Relaxed surfaces of GeRu3O8 (Immm)

Miller indices refer to the conventional cell with roughly a = 5.8 Å, b = 6.5 Å, c = 6.5 Å. A slab's termination, or an adsorbate's site, needn't be the most stable one. Unless it was free, the lattice is the bulk crystal's, which may come from another functional.

A (110) slab (6 Ge, 48 O and 18 Ru atoms, net moment 12.6 μB), relaxed in r2SCAN:
72
Lattice="6.3862 0 0 0 8.8214 0 0 0 27.6077" pbc="T T F"
Ge 0 0.141 7.295
O 0 5.304 8.119
O 3.193 0.86 8.164
O 1.249 7.783 8.202
O 5.137 7.783 8.202
O 1.823 3.27 8.345
O 4.563 3.27 8.345
Ru 0 3.464 8.417
Ru 3.193 7.848 8.401
O 0 1.397 8.645
O 3.193 5.932 8.634
Ru 3.193 2.371 9.266
Ru 0 6.695 9.312
O 0 3.294 10.349
O 3.193 7.747 10.305
O 1.219 5.714 10.546
Ru 3.193 5.724 10.511
O 5.167 5.714 10.546
Ru 0 1.303 10.589
O 1.972 1.342 10.556
O 4.415 1.342 10.556
O 3.193 3.78 10.661
O 0 8.16 10.661
Ge 3.193 0.451 11.642
Ge 0 4.803 11.642
O 3.193 5.754 12.502
O 0 1.35 12.551
Ru 0 8.195 12.633
O 1.974 8.223 12.627
O 4.412 8.223 12.627
O 1.223 3.808 12.668
Ru 3.193 3.78 12.655
O 5.163 3.808 12.668
O 0 6.227 12.941
O 3.193 1.816 12.964
Ru 0 2.753 13.834
Ru 3.193 7.152 13.774
O 0 8.089 14.643
O 3.193 3.678 14.666
O 1.97 6.097 14.94
O 4.417 6.097 14.94
O 1.219 1.682 14.98
Ru 3.193 1.71 14.975
O 5.168 1.682 14.98
Ru 0 6.125 14.953
O 0 4.151 15.106
O 3.193 8.555 15.057
Ge 0 0.633 15.966
Ge 3.193 5.102 15.965
O 3.193 1.745 16.947
O 0 6.125 16.947
Ru 3.193 8.602 17.019
Ru 0 4.181 17.097
O 1.974 4.191 17.061
O 4.413 4.191 17.061
O 1.222 8.563 17.052
O 5.165 8.563 17.052
O 0 2.158 17.303
O 3.193 6.611 17.258
Ru 3.193 3.21 18.296
Ru 0 7.534 18.342
O 0 3.973 18.973
O 3.193 8.508 18.962
Ru 0 2.057 19.207
Ru 3.193 6.441 19.191
O 1.37 6.635 19.263
O 5.016 6.635 19.263
O 0 0.223 19.444
O 1.944 2.122 19.405
O 4.442 2.122 19.405
O 3.193 4.601 19.488
Ge 3.193 0.942 20.312

A (010) slab (4 Ge, 32 O and 12 Ru atoms, net moment 8 μB), relaxed in r2SCAN:
48
Lattice="5.9768 0 0 0 6.3862 0 0 0 26.8406" pbc="T T F"
O 0 3.193 7.303
O 2.988 3.193 7.342
O 1.423 1.182 8.461
O 4.553 1.182 8.461
Ru 1.477 3.193 8.485
Ru 4.5 3.193 8.485
O 1.423 5.205 8.461
O 4.553 5.205 8.461
Ru 2.988 0 8.706
Ge 0 0 8.774
O 0 3.193 9.848
O 2.988 3.193 9.866
O 0 0 10.556
O 2.988 0 10.557
O 1.548 1.962 11.802
O 4.429 1.962 11.802
Ru 0 3.193 11.779
Ge 2.988 3.193 11.759
O 1.548 4.424 11.802
O 4.429 4.424 11.802
Ru 1.499 0 11.866
Ru 4.478 0 11.866
O 0 0 13.149
O 2.988 0 13.136
O 0 3.193 13.705
O 2.988 3.193 13.692
O 1.44 1.231 15.039
O 4.536 1.231 15.039
Ru 1.49 3.193 14.975
Ru 4.487 3.193 14.975
O 1.44 5.155 15.039
O 4.536 5.155 15.039
Ge 0 0 15.081
Ru 2.988 0 15.062
O 0 3.193 16.284
O 2.988 3.193 16.285
O 0 0 16.975
O 2.988 0 16.993
Ru 0 3.193 18.134
Ge 2.988 3.193 18.067
Ru 1.512 0 18.356
Ru 4.465 0 18.356
O 1.565 2.011 18.38
O 4.412 2.011 18.38
O 1.565 4.375 18.38
O 4.412 4.375 18.38
O 0 0 19.498
O 2.988 0 19.538

A (001) slab (4 Ge, 32 O and 12 Ru atoms, net moment 5.2 μB), relaxed in r2SCAN:
48
Lattice="5.9768 0 0 0 6.4881 0 0 0 26.4411" pbc="T T F"
O 1.457 0 7.17
O 4.52 0 7.17
Ge 0 0 8.32
Ru 2.988 0 8.261
O 2.988 1.968 8.279
O 2.988 4.52 8.279
O 0 1.984 8.364
O 0 4.504 8.364
Ru 1.516 3.244 8.566
Ru 4.461 3.244 8.566
O 1.444 0 9.61
O 4.533 0 9.61
O 1.559 3.244 10.439
O 4.418 3.244 10.439
Ru 1.475 0 11.552
Ru 4.502 0 11.552
O 0 1.321 11.621
O 2.988 1.318 11.588
O 0 5.167 11.621
O 2.988 5.17 11.588
Ru 0 3.244 11.654
Ge 2.988 3.244 11.737
O 1.544 3.244 12.895
O 4.433 3.244 12.895
O 1.444 0 13.547
O 4.533 0 13.547
Ge 0 0 14.704
Ru 2.988 0 14.787
O 2.988 1.923 14.82
O 2.988 4.565 14.82
O 0 1.926 14.853
Ru 1.513 3.244 14.89
Ru 4.464 3.244 14.89
O 0 4.562 14.853
O 1.43 0 16.003
O 4.547 0 16.003
O 1.544 3.244 16.831
O 4.433 3.244 16.831
Ru 1.473 0 17.875
Ru 4.504 0 17.875
O 2.988 1.26 18.077
Ge 2.988 3.244 18.121
O 2.988 5.228 18.077
O 0 1.276 18.162
Ru 0 3.244 18.18
O 0 5.212 18.162
O 1.532 3.244 19.271
O 4.445 3.244 19.271

A (011) slab (3 Ge, 24 O and 9 Ru atoms, net moment 5.7 μB), relaxed in r2SCAN with the first 12 atoms held:
36
Lattice="5.4452 0 0 -2.165 4.9963 0 0 0 27.6114" pbc="T T F"
O 0.083 1.818 11.761
O 1.645 4.198 11.761
Ru 5.385 0.04 12.631
Ge 1.58 2.538 12.631
O 1.514 0.877 13.502
O 3.077 3.258 13.502
O 4.253 0.783 13.964
O 0.403 3.31 14.017
Ru 2.659 0.1 14.907
Ru 4.246 2.517 14.907
O -1.109 4.303 15.797
O 2.651 1.834 15.85
O 0.232 1.597 7.149
O 1.907 4.148 7.149
Ge 5.313 0.087 8.118
Ru 1.58 2.537 8.146
O 1.554 0.69 8.93
O 3.265 3.296 8.93
O 4.272 0.77 9.448
O 0.502 3.245 9.495
Ru 2.672 0.023 10.366
Ru 4.321 2.535 10.366
O 2.715 1.793 11.264
O -1.064 4.273 11.291
O -0.047 1.745 16.324
O 1.661 4.345 16.324
Ge 5.323 0.08 17.144
Ru 1.538 2.565 17.207
O 1.423 0.771 18.039
O 3.138 3.384 18.039
O 4.272 0.771 18.582
O 0.466 3.269 18.604
Ru 2.548 0.094 19.41
Ru 4.207 2.621 19.41
O 2.862 1.696 20.381
O -0.89 4.159 20.486

A (110) slab (3 Ge, 24 O and 9 Ru atoms, net moment 5.7 μB), relaxed in r2SCAN with the first 12 atoms held:
36
Lattice="5.4452 0 0 1.7003 5.1729 0 0 0 26.6969" pbc="T T F"
O 2.772 2.007 11.606
O 5.511 1.555 11.742
O 3.198 4.75 11.742
Ru 4.366 3.161 11.758
O 5.969 4.321 12.033
Ru 1.64 1.187 12.893
O 4.457 3.227 13.753
O 3.215 0.82 14.044
O 1.783 2.798 14.044
Ru 6.059 4.387 14.028
O 0.508 0.368 14.18
Ge 3.28 2.375 15.091
O 6.701 4.851 7.173
O 5.594 2.352 7.444
O 3.981 4.58 7.444
Ru 1.04 0.753 7.509
O 2.675 1.937 7.784
Ru 5.528 4.002 8.337
O 1.16 0.84 9.436
O 3.934 0.404 9.626
Ru 2.806 2.031 9.588
O 1.612 3.611 9.626
O 4.352 3.15 9.752
Ge 7.097 5.138 10.708
O 6.021 4.359 16.011
Ru 0.468 0.339 16.135
O 4.752 1.934 16.163
O 3.321 3.91 16.163
O 2.081 1.507 16.404
Ru 4.862 3.52 17.381
O 0.612 0.443 18.093
Ru 2.27 1.643 18.316
O 3.343 0.022 18.469
O 1.065 3.169 18.469
O 3.761 2.723 18.631
Ge 6.707 4.856 19.409

A (211) slab (5 Ge, 40 O and 15 Ru atoms, net moment 10.1 μB), relaxed in r2SCAN:
60
Lattice="5.4452 0 0 0.1204 9.103 0 0 0 26.0729" pbc="T T F"
O 0.583 0.884 7.318
O 0.57 5.49 7.269
O 3.31 5.88 7.316
O 3.254 1.316 7.36
Ru 2.088 4.685 8.031
Ru 4.827 6.703 8.012
Ru 4.777 2.089 8.139
Ge 2.002 0.149 8.177
O 0.986 3.223 8.734
O 1.021 7.785 8.692
O 3.644 8.213 8.741
O 3.699 3.656 8.842
O 2.123 0.875 9.823
O 2.259 5.426 9.801
O 4.897 5.948 9.781
O 4.845 1.343 9.854
Ru 1.007 2.324 10.497
Ge 3.772 4.491 10.52
Ru 1.087 6.837 10.489
Ru 3.815 9.031 10.577
O 5.306 3.709 11.245
O 2.621 3.191 11.266
O 2.689 7.684 11.279
O 5.443 8.224 11.338
O 3.9 5.404 12.209
O 3.889 0.833 12.33
O 1.104 1.41 12.284
O 1.194 5.938 12.268
Ge 0 0 13.036
Ru 2.753 2.291 13.042
Ru 0.06 4.551 13.036
Ru 2.813 6.812 13.031
O 1.677 8.27 13.743
O 4.372 3.165 13.805
O 4.462 7.693 13.789
O 1.665 3.699 13.864
O 0.122 0.879 14.735
O 2.876 1.418 14.794
O 0.259 5.394 14.828
O 2.944 5.912 14.806
Ru 1.751 0.072 15.496
Ru 4.478 2.265 15.584
Ge 1.794 4.612 15.553
Ru 4.559 6.779 15.576
O 0.721 7.76 16.219
O 0.668 3.155 16.292
O 3.306 3.677 16.272
O 3.443 8.228 16.25
O 1.867 5.447 17.231
O 1.922 0.89 17.332
O 4.579 5.879 17.339
O 4.544 1.317 17.38
Ru 0.789 7.014 17.934
Ge 3.563 8.954 17.896
Ru 3.478 4.418 18.042
Ru 0.739 2.399 18.06
O 2.312 7.787 18.713
O 2.256 3.223 18.757
O 4.995 3.613 18.804
O 4.983 8.219 18.755

A (130) slab (6 Ge, 48 O and 18 Ru atoms, net moment 12.5 μB), relaxed in r2SCAN with the first 27 atoms held:
72
Lattice="6.3862 0 0 3.1931 9.5341 0 0 0 26.9743" pbc="T T F"
O 6.386 6.292 11.277
Ge 0 0 11.453
O 3.193 3.242 11.63
O 4.414 8.195 11.938
Ru 6.386 8.175 11.945
O 8.358 8.195 11.938
O 6.386 3.456 12.223
Ru 3.193 6.724 12.47
O 3.193 0.457 12.718
O 1.972 5.253 13.003
O 4.414 5.253 13.003
Ru 6.386 5.273 12.995
O 6.386 0.672 13.311
Ge 3.193 3.914 13.487
O 6.386 7.156 13.663
O 1.972 2.575 13.972
O 4.414 2.575 13.972
Ru 6.386 2.554 13.979
O 3.193 7.37 14.257
Ru 3.193 1.104 14.504
O 6.386 4.371 14.751
Ru 3.193 9.187 15.029
O 5.165 9.167 15.036
O 7.607 9.167 15.036
O 3.193 4.586 15.345
Ge 6.386 7.828 15.521
O 6.386 1.535 15.697
O 3.193 7.991 7.283
Ge 3.193 1.77 7.452
O 1.976 0.267 7.77
O 4.411 0.267 7.77
Ru 6.386 0.262 7.958
O 3.193 5.169 8.082
Ru 6.386 8.429 8.465
O 6.386 1.969 8.69
Ru 3.193 6.885 8.836
O 5.192 6.872 8.822
O 7.581 6.872 8.822
O 3.193 2.371 9.236
Ge 6.386 5.672 9.606
O 3.193 8.825 9.636
O 5.177 4.279 9.799
O 7.595 4.279 9.799
Ru 3.193 4.292 9.858
O 6.386 9.084 10.181
Ru 6.386 2.781 10.352
O 3.193 6.082 10.667
O 1.223 1.342 10.975
O 5.163 1.342 10.975
Ru 3.193 1.387 10.978
Ru 3.193 6.421 16.048
O 5.168 6.49 16.02
O 7.605 6.49 16.02
O 3.193 1.755 16.266
Ru 6.386 5.069 16.679
O 3.193 8.257 16.783
Ru 3.193 3.548 17.119
O 1.207 3.546 17.179
O 5.179 3.546 17.179
O 6.386 8.593 17.315
Ge 6.386 2.154 17.371
O 3.193 5.4 17.614
O 1.193 0.961 18.133
Ru 3.193 1.032 18.146
O 5.194 0.961 18.133
O 6.386 5.804 18.342
Ru 3.193 8.888 18.559
O 3.193 2.723 18.918
Ru 6.386 7.619 18.964
O 4.546 7.754 19.105
O 8.227 7.754 19.105
O 6.386 9.523 19.642

A (111) slab (6 Ge, 48 O and 18 Ru atoms, net moment 7.7 μB), relaxed in r2SCAN:
72
Lattice="8.7468 0 0 4.0841 7.8191 0 0 0 25.5929" pbc="T T F"
O 10.416 4.728 7.212
Ru 9.715 3.04 7.543
O 8.522 1.627 7.593
O 5.828 2.448 7.914
O 3.674 6.409 8.09
O 2.564 2.177 8.21
Ru 10.514 6.22 8.337
O 8.588 6.185 8.555
Ge 4.298 2.564 8.685
O 8.435 3.518 8.929
O 6.072 7.463 9.003
Ru 7.39 1.838 9.091
Ru 5.05 5.945 9.171
O 6.477 0.11 9.334
O 4.086 4.134 9.423
O 4.051 1.304 9.921
Ru 2.086 1.134 10.044
O 10.339 5.244 9.969
Ge 8.394 5.237 10.065
O 6.557 5.022 10.196
O 8.843 1.079 10.289
O 6.407 2.304 10.776
O 4.091 6.208 10.841
Ru 5.473 0.571 11.018
O 2.059 2.789 11.107
Ru 3.024 4.527 11.077
O 8.464 6.748 11.254
O 8.369 4.09 11.578
O 1.869 0.129 11.724
Ru 6.402 3.888 11.829
Ge 8.755 0.075 11.887
O 10.985 7.702 12.106
O 4.441 3.711 12.152
O 4.395 1.014 12.658
Ru 9.798 3.338 12.711
O 10.787 5.042 12.687
O 8.725 1.678 12.935
O 6.417 5.469 12.906
Ru 7.407 7.173 12.881
O 4.016 6.8 13.441
O 6.219 2.809 13.487
Ge 4.365 2.617 13.706
Ru 10.802 6.623 13.764
O 2.505 2.563 13.868
O 8.835 6.421 14.014
O 8.74 3.763 14.338
Ru 5.434 5.984 14.516
O 6.398 7.722 14.486
Ru 7.647 2.121 14.575
O 6.713 0.388 14.817
O 4.366 4.302 14.751
O 4.277 1.613 15.304
O 10.647 5.489 15.397
Ru 2.287 1.558 15.549
Ge 8.81 5.274 15.528
O 6.865 5.267 15.624
O 9.07 1.387 15.672
O 4.372 6.377 16.169
O 6.643 2.582 16.258
Ru 3.408 4.566 16.422
Ru 5.73 0.854 16.501
O 2.385 3.048 16.59
O 8.77 6.993 16.664
Ge 0.076 0.127 16.908
O 8.616 4.326 17.038
Ru 6.691 4.291 17.256
O 1.81 0.515 17.383
O 4.783 4.102 17.503
O 7.292 0.244 17.679
O 4.598 1.064 18
Ru 7.49 7.471 18.05
O 6.788 5.783 18.381

A (101) slab (3 Ge, 24 O and 9 Ru atoms, net moment 5.7 μB), relaxed in r2SCAN with the first 12 atoms held:
36
Lattice="5.4452 0 0 -1.5799 5.211 0 0 0 26.764" pbc="T T F"
O 2.23 2.385 11.574
Ru 3.805 1.217 11.882
O -0.508 2.742 11.882
O 1.093 4.902 11.882
O 5.38 0.049 12.19
Ru 1.086 3.234 12.937
O 3.948 1.111 13.859
Ge 0 0 14.064
O 1.177 1.586 14.064
O 2.689 3.624 14.064
O -0.083 4.1 14.269
Ru 2.779 1.977 15.19
O -0.914 4.717 7.444
O -0.46 2.049 7.562
Ru 0.571 3.615 7.639
O 1.771 5.056 7.562
O 2.086 2.491 7.889
Ru 4.874 0.424 8.456
O 0.658 3.551 9.576
O 0.962 0.859 9.734
Ge 2.223 2.391 9.677
O 3.322 4.041 9.734
O 3.695 1.299 9.898
Ru -0.525 4.429 10.824
O -1.568 5.191 15.974
O 4.375 2.443 16.243
Ru 0.039 4.034 16.295
O 2.735 0.388 16.356
O 1.627 2.841 16.482
Ru 4.342 0.87 17.436
Ge 1.602 2.427 18.213
O 0.385 3.726 18.367
O 0.623 1.08 18.63
Ru 4.008 4.301 18.644
O 3.285 2.37 18.7
O 2.381 5.033 19.04

A (121) slab (5 Ge, 40 O and 15 Ru atoms, net moment 14 μB), relaxed in r2SCAN with the first 21 atoms held:
60
Lattice="5.4452 0 0 0.4647 8.7344 0 0 0 27.3376" pbc="T T F"
O 0.53 6.864 11.421
O 2.673 2.192 11.522
Ru 1.079 3.266 11.971
O 4.922 4.407 12.317
O 1.962 8.573 12.417
Ru 2.105 6.602 12.601
O 2.248 4.631 12.785
O 4.268 0.063 12.884
Ru 2.666 1.204 13.23
O 1.072 2.278 13.68
O 3.679 6.34 13.78
Ge 3.745 4.47 13.902
O 3.81 2.6 14.025
O 0.973 6.662 14.125
Ru 4.824 7.737 14.574
O 2.757 0.143 14.921
O 5.242 4.309 15.02
Ru 5.385 2.338 15.204
O 0.083 0.367 15.388
O 2.568 4.533 15.488
Ru 0.966 5.674 15.834
O 0.669 8.21 7.116
O 0.992 4.518 7.351
Ru 0.612 6.406 7.529
O 3.162 8.624 7.808
Ru 1.064 0.861 8.065
O 5 1.86 8.521
O 2.191 6.135 8.596
O 2.255 2.402 8.72
Ge 2.029 4.228 8.816
O 4.809 6.439 8.866
Ru 3.253 7.563 9.375
O 3.674 4.11 9.707
O 1.66 8.681 9.759
Ru 3.853 2.138 9.906
O 3.957 0.165 10.221
O 0.95 4.328 10.266
Ru 4.811 5.489 10.626
O 3.23 6.532 11.088
O 5.376 1.88 11.186
Ge 5.403 0.018 11.367
O 1.538 2.06 16.326
O 4.838 6.749 16.35
Ge 1.635 0.2 16.501
O 2.151 7.067 16.616
O 4.294 2.417 16.778
Ru 2.643 3.404 17.128
O 1.052 4.582 17.536
O 3.153 0.023 17.609
O 3.721 4.786 17.947
Ru 3.618 6.776 17.895
O 0.562 0.396 18.075
Ru 4.221 1.455 18.56
O 2.669 2.39 18.85
Ge 5.257 4.463 18.805
O 2.358 6.897 19.221
Ru 0.757 7.783 19.448
O 5.269 2.905 19.514
O 5.072 6.131 19.469
O 4.343 0.256 19.995

A (112) slab (5 Ge, 40 O and 15 Ru atoms, net moment 7.2 μB), relaxed in r2SCAN with the first 21 atoms held:
60
Lattice="5.4452 0 0 -0.5852 8.802 0 0 0 27.1745" pbc="T T F"
O 0.508 3.463 11.306
O 3.363 7.736 11.469
Ge 0 0 11.842
O 1.497 1.066 12.214
O 4.352 5.339 12.377
Ru 4.359 3.367 12.467
O 4.268 1.378 12.628
O 1.645 5.497 12.822
Ru 3.22 6.664 13.133
O 4.795 7.831 13.445
O 2.757 3.148 13.639
Ru 2.666 1.159 13.8
O 2.088 7.989 13.89
O 0.083 3.459 14.053
Ge 1.58 4.525 14.425
O 3.077 5.592 14.798
O 1.072 1.062 14.96
Ru 0.494 7.892 15.05
O 0.403 5.903 15.212
O 3.81 1.22 15.405
Ru -0.06 2.387 15.717
O 0.332 5.036 6.728
O 0.156 1.643 7.131
Ru 0.451 3.459 7.543
O 3.317 5.364 7.756
Ru 4.913 6.392 7.94
O 0.988 7.351 8.405
O 4.318 3.046 8.524
O 3.756 7.915 8.566
Ru 4.504 1.092 8.652
O 1.789 3.268 8.883
Ge 3.224 4.441 9.319
O 2.813 0.817 9.656
O 4.782 5.395 9.732
Ru 2.137 7.648 9.793
O 2.115 5.673 10.133
O 0.118 0.988 10.201
Ru 1.681 2.154 10.538
O 3.219 3.33 10.87
O 0.604 7.447 11.096
Ru 0.5 5.466 11.24
O 1.547 3.549 16.058
O 4.326 7.686 16.181
Ru 4.225 5.713 16.349
O 4.285 3.744 16.485
O 1.628 8.009 16.645
Ge 3.752 0.155 17.032
O 5.203 1.361 17.385
O 2.647 5.628 17.542
Ru 2.762 3.666 17.702
O 2.68 1.682 17.907
O -0.067 5.816 17.885
Ru 1.492 6.972 18.366
O 3.106 8.068 18.612
Ru 1.008 1.345 18.793
O 1.139 3.358 18.867
O 0.496 8.384 19.061
O 3.915 3.857 19.349
Ge 0.004 4.691 19.275
O 1.137 5.845 20.016

A (031) slab (6 Ge, 48 O and 18 Ru atoms, net moment 14.4 μB), relaxed in r2SCAN with the first 32 atoms held:
72
Lattice="5.9768 0 0 -2.9884 10.1137 0 0 0 27.3511" pbc="T T F"
O 1.565 0.827 11.307
O 4.412 0.827 11.307
O 2.988 5.439 11.449
O 0 5.415 11.521
Ru 0 1.984 11.698
Ge 2.988 1.984 11.698
O 0 8.642 11.947
O 2.988 8.666 11.876
O 1.565 3.14 12.09
O 4.412 3.14 12.09
Ru 1.543 5.008 12.723
Ru 4.434 5.008 12.723
O -1.565 6.876 13.355
O 1.565 6.876 13.355
O 0 1.374 13.498
O 2.988 1.35 13.569
Ru 0 8.033 13.747
Ge 2.988 8.033 13.747
O 0 4.601 13.924
O 2.988 4.577 13.996
O -1.565 9.189 14.138
O 1.565 9.189 14.138
Ru 1.446 0.943 14.771
Ru 4.531 0.943 14.771
O 1.424 2.811 15.404
O 4.553 2.811 15.404
O 0 7.423 15.546
O 2.988 7.399 15.618
Ge 0 3.968 15.795
Ru 2.988 3.968 15.795
O 0 0.512 16.044
O 2.988 0.536 15.973
O -1.537 9.069 7.068
O 1.537 9.069 7.068
O 0 3.423 7.45
O 2.988 3.414 7.482
Ge 2.988 9.989 7.71
Ru 0 10.078 7.661
O 1.427 1.183 7.921
O 4.55 1.183 7.921
Ru 1.48 3.036 8.567
Ru 4.497 3.036 8.567
O -1.418 4.979 9.152
O 1.418 4.979 9.152
O 0 9.504 9.416
O 2.988 9.466 9.473
Ru 2.988 6.05 9.711
Ge 0 5.989 9.824
O 0 2.62 9.873
O 2.988 2.621 9.874
O -1.409 7.229 9.957
O 1.409 7.229 9.957
Ru -1.456 9.083 10.689
Ru 1.456 9.083 10.689
O -1.438 5.116 16.177
O 1.438 5.116 16.177
Ru -1.477 6.964 16.865
Ru 1.477 6.964 16.865
O 0 3.337 17.594
O 2.988 3.345 17.612
O -1.41 8.849 17.574
O 1.41 8.849 17.574
Ge 0 10.046 17.657
Ru 2.988 10.041 17.801
O 0 6.559 17.991
O 2.988 6.589 17.965
O 1.592 0.963 18.428
O 4.385 0.963 18.428
Ru 1.503 2.87 18.867
Ru 4.474 2.87 18.867
O 0 2.687 19.998
O 2.988 2.735 20.032
